Relaxed point defects in Mg2SnSiAs4 (I-4)

Each is one defect in a periodic cell, named by the atoms that it adds and removes. Nearby atoms may have rearranged, and its site needn't be the most stable one. Unless it was free, the lattice is the bulk crystal's, which may come from another functional.

Mg in place of one As atom (As23Mg13Si6Sn6, charge -2, atomic moments summing to 0.4 μB), relaxed in r2SCAN+rVV10:
48
Lattice="2.99 -8.9701 -5.6442 2.99 8.9701 -5.6442 8.9701 -2.99 5.6442" pbc="T T T"
Mg 5.789 -3.05 -8.657
As 4.321 -1.364 -7.271
As 7.525 -4.432 -7.212
As 7.622 1.461 -7.152
As 4.421 4.623 -7.15
As 10.332 -1.37 -7.128
Sn 5.906 0.051 -5.786
Sn 6.065 -5.975 -5.68
Mg 3.036 -2.987 -5.695
Mg 9.014 -2.987 -5.547
Mg 2.938 3.172 -5.515
As 10.804 -4.371 -4.369
As 4.676 -4.319 -4.166
As 4.615 1.715 -4.152
As 7.419 -7.543 -4.075
As 7.392 -1.456 -4.116
As 13.352 -1.542 -4.118
As 10.617 1.659 -4.132
As 7.406 4.477 -4.143
As 4.55 7.645 -4.109
Mg 9.216 -5.865 -2.997
Mg 3.035 -5.915 -2.862
Si 11.854 -2.933 -2.897
Si 5.993 -8.934 -2.803
Si 6.06 -2.957 -2.814
Mg 2.973 0.045 -2.846
Si 11.946 3.069 -2.756
Si 6.113 3.143 -2.684
Mg 9.207 0.125 -2.573
Mg 6.295 0.443 -2.568
Mg 9.023 5.829 -2.57
As 10.655 -7.596 -1.556
As 7.456 -4.388 -1.552
As 4.722 -1.51 -1.468
As 10.709 -1.562 -1.364
As 1.381 1.516 -1.381
As 10.396 4.019 -1.295
Sn 7.936 2.12 -0.765
Sn 8.997 -8.908 -0.025
Mg 6.025 -5.91 0.03
Sn 9.021 -2.976 0.033
Sn 2.98 -2.899 0.03
Mg 11.771 5.864 -0.016
Mg 6.154 -0.041 0.334
As 10.071 1.438 1.362
As 10.423 -4.633 1.503
As 7.653 -1.544 1.735
Si 9.122 -0.033 2.844

Sn in place of one Mg atom (As48Mg23Si12Sn13, charge +2), relaxed in r2SCAN+rVV10:
96
Lattice="-8.9701 -8.9701 -5.6442 8.9701 -8.9701 -5.6442 5.98 -5.98 11.2885" pbc="T T T"
Mg 0.042 -14.892 -8.423
As 4.381 -13.337 -7.165
As 1.597 -16.533 -7.13
As -1.631 -13.355 -7.144
Mg 3 -14.93 -5.635
Sn -0.004 -11.966 -5.642
Sn 5.949 -11.993 -5.583
Mg -2.972 -8.97 -5.642
Mg 2.954 -8.966 -5.635
As -1.407 -16.314 -4.131
As 4.582 -16.331 -4.139
As 1.382 -13.58 -4.139
As 7.371 -13.61 -4.137
As -7.372 -10.397 -4.105
As -1.39 -10.346 -4.141
As 4.575 -10.332 -4.14
As -4.586 -7.601 -4.14
As 1.37 -7.589 -4.127
As 7.358 -7.541 -4.111
Mg 2.97 -17.929 -2.83
Si 5.967 -14.967 -2.813
Si -0.006 -14.949 -2.824
Mg 2.974 -11.971 -2.816
Mg 8.914 -12.019 -2.774
Mg -2.992 -11.946 -2.832
Si -0.006 -8.98 -2.822
Si 5.978 -9.024 -2.803
Si -5.989 -8.91 -2.802
Mg -2.973 -5.982 -2.81
Mg 2.989 -6 -2.83
As 4.609 -19.528 -1.507
As 1.363 -16.337 -1.505
As 7.363 -16.347 -1.517
As -1.383 -13.551 -1.521
As 4.601 -13.563 -1.513
As -4.643 -10.365 -1.533
As 1.377 -10.359 -1.51
As 7.364 -10.369 -1.487
As -1.39 -7.608 -1.503
As 4.63 -7.581 -1.524
As 1.36 -4.393 -1.509
Sn 3.014 -3.017 -0.064
Mg 5.977 -17.913 -0.004
Sn 2.979 -14.949 -0.01
Sn 8.96 -14.947 -0.003
Mg -0.004 -11.96 -0.018
Mg 5.965 -11.976 0.006
Mg 11.935 -11.95 -0.007
Sn -3.017 -8.987 -0.002
Sn 3.001 -8.981 -0.011
Sn 8.957 -8.962 0.028
Mg -0.009 -6.01 -0.011
Mg 5.968 -5.972 0.009
As 1.606 -19.331 1.517
As 7.571 -19.279 1.514
As 4.377 -16.553 1.502
As 10.36 -16.576 1.493
As -4.396 -13.349 1.478
As 1.593 -13.32 1.496
As 7.571 -13.34 1.506
As -1.616 -10.618 1.509
As 4.379 -10.591 1.509
As 10.35 -10.589 1.513
As 1.605 -7.36 1.483
As 4.36 -4.586 1.516
Si 3.01 -17.945 2.807
Si 8.971 -17.915 2.834
Mg 0.055 -14.999 2.767
Mg 5.969 -14.941 2.829
Mg 11.896 -14.896 2.768
Si -3.054 -11.962 2.795
Si 2.988 -11.965 2.818
Si 8.943 -11.954 2.814
Mg -0.013 -8.967 2.792
Mg 5.971 -8.971 2.817
Si 2.974 -5.988 2.81
As 1.64 -16.548 4.128
As 7.581 -16.545 4.141
As 10.304 -13.36 4.133
As -1.566 -13.344 4.1
As 4.356 -13.337 4.15
As 1.585 -10.579 4.113
As 7.585 -10.563 4.135
As 4.348 -7.376 4.122
As 1.62 -4.597 4.137
Sn 5.977 -11.947 5.647
Sn 11.918 -11.935 5.576
Mg 2.977 -8.978 5.625
Mg 8.98 -8.985 5.629
Sn 5.975 -5.986 5.606
Sn 0.021 -11.92 5.701
As 7.377 -7.587 7.127
As 4.583 -10.316 7.167
Si 6.028 -8.969 8.442
As 4.545 -7.581 9.747
Sn 5.977 -5.977 11.284

Si in place of one Mg atom (As48Mg23Si13Sn12, charge +2), relaxed in r2SCAN+rVV10:
96
Lattice="-8.9701 -8.9701 -5.6442 8.9701 -8.9701 -5.6442 5.98 -5.98 11.2885" pbc="T T T"
Mg 0.031 -14.924 -8.459
As -1.631 -13.376 -7.16
As 4.421 -13.296 -7.158
As 1.597 -16.507 -7.111
Sn -0.004 -11.982 -5.653
Mg 3.028 -14.906 -5.634
Sn 5.993 -11.95 -5.57
Mg -2.979 -8.969 -5.639
Mg 2.949 -8.966 -5.624
Si 8.966 -8.968 -5.642
As -7.494 -10.271 -4.225
As 7.485 -7.663 -4.232
As -1.424 -16.306 -4.13
As 4.583 -16.338 -4.134
As 1.38 -13.586 -4.138
As 7.377 -13.613 -4.133
As -1.391 -10.355 -4.15
As 4.578 -10.333 -4.129
As -4.588 -7.596 -4.127
As 1.359 -7.585 -4.115
Mg 2.964 -17.927 -2.823
Si 5.97 -14.972 -2.808
Si -0.016 -14.95 -2.823
Mg 2.974 -11.98 -2.815
Mg 8.922 -11.986 -2.814
Mg -3.008 -11.939 -2.837
Si -0.011 -8.992 -2.82
Si 6.032 -9.043 -2.836
Si -6.039 -8.888 -2.829
Mg -2.966 -5.978 -2.795
Mg 2.999 -6.009 -2.827
As -4.697 -10.372 -1.566
As 4.677 -7.583 -1.558
As 4.609 -19.531 -1.506
As 1.355 -16.336 -1.503
As 7.374 -16.348 -1.513
As 4.595 -13.571 -1.504
As -1.396 -13.547 -1.525
As 1.382 -10.364 -1.508
As 7.372 -10.384 -1.472
As -1.404 -7.637 -1.49
As 1.357 -4.393 -1.519
Sn 2.967 -2.979 -0.072
Mg 5.979 -17.912 0.002
Sn 2.962 -14.951 0.002
Sn 8.969 -14.936 0.001
Mg -0.009 -11.965 -0.014
Mg 5.962 -11.985 0.016
Mg 11.917 -11.953 -0.009
Sn -3.046 -9.023 -0.001
Sn 3.028 -8.981 -0.034
Sn 8.953 -8.952 0.033
Mg -0.013 -6.019 -0.018
Mg 5.947 -5.954 0.013
As 1.639 -19.372 1.514
As 7.572 -19.278 1.526
As 10.379 -16.564 1.505
As 4.373 -16.55 1.509
As -4.417 -13.361 1.468
As 1.572 -13.326 1.52
As 7.573 -13.342 1.518
As -1.635 -10.662 1.531
As 4.371 -10.599 1.515
As 10.343 -10.585 1.52
As 1.614 -7.37 1.465
As 4.323 -4.551 1.509
Si 3.01 -17.954 2.808
Si 8.981 -17.906 2.835
Mg 0.018 -14.99 2.811
Mg 5.964 -14.935 2.846
Mg 11.928 -14.91 2.815
Si -3.079 -12.013 2.828
Si 2.972 -11.967 2.829
Si 8.942 -11.954 2.826
Mg -0.023 -8.976 2.773
Mg 5.964 -8.973 2.819
Si 2.965 -5.984 2.801
As 1.636 -16.55 4.125
As 7.582 -16.547 4.145
As 10.305 -13.367 4.14
As 1.534 -10.607 4.118
As 7.582 -10.558 4.143
As 4.333 -7.38 4.118
As 1.608 -4.585 4.114
As -1.695 -13.467 4.229
As 4.355 -13.318 4.173
Sn 11.961 -11.978 5.572
Mg 2.954 -8.993 5.62
Mg 9.003 -9.005 5.635
Sn 5.969 -5.994 5.603
Sn -0.022 -11.96 5.716
Sn 5.97 -11.917 5.676
As 7.398 -7.586 7.115
As 4.574 -10.271 7.207
Si 6.044 -8.918 8.475
As 4.672 -7.458 9.875

Mg in place of one Sn atom (As48Mg25Si12Sn11, charge -2), relaxed in r2SCAN+rVV10:
96
Lattice="-8.9701 -8.9701 -5.6442 8.9701 -8.9701 -5.6442 5.98 -5.98 11.2885" pbc="T T T"
Mg 0.003 -17.93 -11.258
Mg 0.066 -15.006 -8.423
As -1.618 -13.382 -7.159
As 1.619 -16.596 -7.121
As 4.363 -13.357 -7.144
Mg 2.942 -14.979 -5.675
Sn 0 -11.99 -5.65
Mg 2.963 -20.868 -5.606
Mg 0.003 -17.936 -5.644
Sn 5.971 -11.959 -5.643
Sn -5.99 -11.931 -5.625
Mg 2.96 -8.992 -5.645
As -1.337 -16.317 -4.17
As -1.383 -10.345 -4.151
As 4.556 -10.35 -4.161
As -4.545 -7.606 -4.187
As 4.564 -16.32 -4.121
As 1.385 -13.576 -4.114
As 7.372 -13.582 -4.146
As -7.357 -10.318 -4.109
As 1.385 -7.594 -4.132
As 7.362 -7.611 -4.1
Mg 2.938 -18.007 -2.854
Si 5.976 -14.951 -2.825
Si -0.074 -14.943 -2.837
Mg -2.992 -11.956 -2.818
Mg 2.993 -11.969 -2.817
Mg 8.906 -11.899 -2.783
Si -0.005 -8.971 -2.818
Si 5.984 -9.047 -2.804
Si -5.974 -8.89 -2.807
Mg -2.993 -5.979 -2.832
Mg 3.007 -5.978 -2.827
As 4.607 -19.544 -1.488
As 1.353 -16.33 -1.536
As 7.362 -16.33 -1.498
As 4.616 -13.564 -1.487
As -1.362 -13.513 -1.467
As 1.379 -10.351 -1.495
As -4.603 -10.348 -1.529
As 7.36 -10.309 -1.471
As -1.378 -7.58 -1.498
As 4.615 -7.582 -1.53
As 1.39 -4.369 -1.51
Mg 5.984 -17.935 -0.001
Sn 2.968 -14.963 -0.026
Sn -2.99 -14.927 -0.003
Sn 8.983 -14.924 -0.005
Mg 0.006 -11.932 0.031
Mg 6.034 -11.932 -0.04
Sn -3.017 -8.965 0.004
Sn 3.016 -8.956 -0.004
Mg 0.007 -5.972 -0.007
Mg 6.005 -6.023 0.042
As 1.605 -19.312 1.484
As 7.581 -19.307 1.499
As 4.369 -16.564 1.499
As 10.362 -16.566 1.504
As -4.385 -13.322 1.507
As 1.616 -13.325 1.509
As 7.599 -13.329 1.52
As -1.604 -10.561 1.524
As 4.411 -10.577 1.505
As 10.312 -10.576 1.48
As 1.608 -7.343 1.502
As 4.378 -4.604 1.493
Si 2.999 -17.959 2.817
Si 8.974 -17.944 2.822
Mg 0.006 -14.946 2.814
Mg 5.987 -14.944 2.792
Mg 11.958 -14.942 2.833
Si -2.992 -11.953 2.828
Si 9.05 -11.959 2.806
Si 3.011 -11.944 2.812
Mg 0.006 -8.951 2.826
Mg 6.04 -8.899 2.776
Si 2.988 -5.962 2.829
As 1.62 -16.56 4.123
As 7.573 -16.559 4.12
As -1.614 -13.352 4.138
As 4.385 -13.339 4.124
As 1.621 -10.565 4.13
As 7.615 -10.579 4.106
As 4.364 -7.36 4.143
As 1.62 -4.553 4.13
As 10.331 -13.388 4.179
Mg 3.016 -14.954 5.605
Sn 0.009 -11.961 5.646
Sn 6.005 -11.943 5.628
Mg 2.994 -8.962 5.64
Mg 8.972 -8.97 5.614
Sn 11.971 -11.999 5.653
As 4.597 -10.34 7.147
As 7.372 -7.595 7.14
Si 5.983 -8.962 8.467
As 4.614 -7.571 9.792

Mg in place of one Si atom (As48Mg25Si11Sn12, charge -2), relaxed in r2SCAN+rVV10:
96
Lattice="-8.9701 -8.9701 -5.6442 8.9701 -8.9701 -5.6442 5.98 -5.98 11.2885" pbc="T T T"
Mg 0.011 -14.935 -8.429
As 4.421 -13.341 -7.241
As 1.603 -16.559 -7.128
As -1.581 -13.338 -7.093
Mg 3.004 -14.874 -5.694
Sn 5.978 -11.977 -5.655
Sn 0.117 -11.939 -5.665
Sn -5.946 -11.963 -5.65
Mg -2.969 -8.983 -5.646
As -1.496 -16.431 -4.235
As 4.58 -16.304 -4.166
As 7.372 -13.605 -4.162
As 1.523 -13.464 -4.218
As -1.358 -10.358 -4.172
As -7.342 -10.334 -4.156
As 4.6 -10.333 -4.168
As -4.581 -7.608 -4.148
As 1.375 -7.6 -4.145
As 7.393 -7.574 -4.145
Mg 8.991 -11.981 -2.886
Si 5.997 -8.979 -2.866
Mg -2.951 -5.996 -2.863
Mg 3.011 -17.949 -2.808
Mg 0.012 -14.956 -2.822
Si 5.966 -14.946 -2.825
Mg 3.016 -11.951 -2.844
Mg -2.968 -11.948 -2.799
Si 0 -8.993 -2.827
Si -5.989 -8.949 -2.807
Mg 2.958 -5.988 -2.825
As 7.365 -10.412 -1.605
As 4.57 -7.61 -1.582
As 4.631 -19.526 -1.478
As 7.366 -16.315 -1.499
As 4.603 -13.578 -1.483
As 1.363 -10.383 -1.489
As -4.602 -10.346 -1.52
As -1.362 -7.588 -1.513
As 1.371 -4.363 -1.504
As 1.494 -16.468 -1.423
As -1.473 -13.452 -1.412
Mg 5.971 -6.053 -0.052
Sn 2.99 -20.904 0.014
Mg 5.994 -17.915 0.02
Sn 3.019 -15.049 0.008
Sn -3.012 -14.855 0.025
Sn 8.978 -14.905 -0.008
Mg -0.062 -11.951 0.048
Mg -5.963 -11.943 0.011
Mg 5.98 -11.941 -0.036
Sn -2.987 -8.965 0.006
Sn 2.996 -8.986 -0.016
Sn 8.885 -8.989 -0.031
Mg 0.014 -5.991 -0.014
Mg 0.075 -17.943 0.05
As 7.596 -19.308 1.504
As 10.388 -16.542 1.465
As 1.626 -13.358 1.469
As 7.595 -13.275 1.494
As 4.374 -10.604 1.511
As 10.358 -10.56 1.472
As 1.621 -7.347 1.499
As 4.416 -4.614 1.487
As 1.627 -19.341 1.596
As 4.448 -16.557 1.589
As -4.428 -13.316 1.594
As -1.608 -10.536 1.582
Si 9.001 -17.911 2.785
Mg 0.017 -14.958 2.776
Mg 6.016 -14.895 2.82
Si 2.981 -11.987 2.8
Si 8.99 -11.913 2.819
Mg 5.969 -8.963 2.782
Mg 0.025 -8.937 2.849
Si 3.022 -5.977 2.815
Si 3.047 -17.95 2.86
Mg 11.931 -14.939 2.871
Si -2.989 -11.955 2.86
As 1.63 -16.544 4.122
As 7.639 -16.493 4.064
As -1.584 -13.361 4.132
As 4.369 -13.338 4.144
As 1.636 -10.574 4.132
As 7.617 -10.528 4.146
As 1.642 -4.569 4.117
As 10.326 -13.317 4.165
As 4.389 -7.342 4.152
Mg -2.975 -14.94 5.642
Mg 8.967 -14.942 5.641
Sn 0.014 -11.957 5.642
Sn 6.004 -11.94 5.621
Mg 3.022 -8.958 5.618
As 4.611 -10.334 7.14
As 7.351 -7.579 7.126
Si 5.99 -8.944 8.459
As 4.608 -7.575 9.795
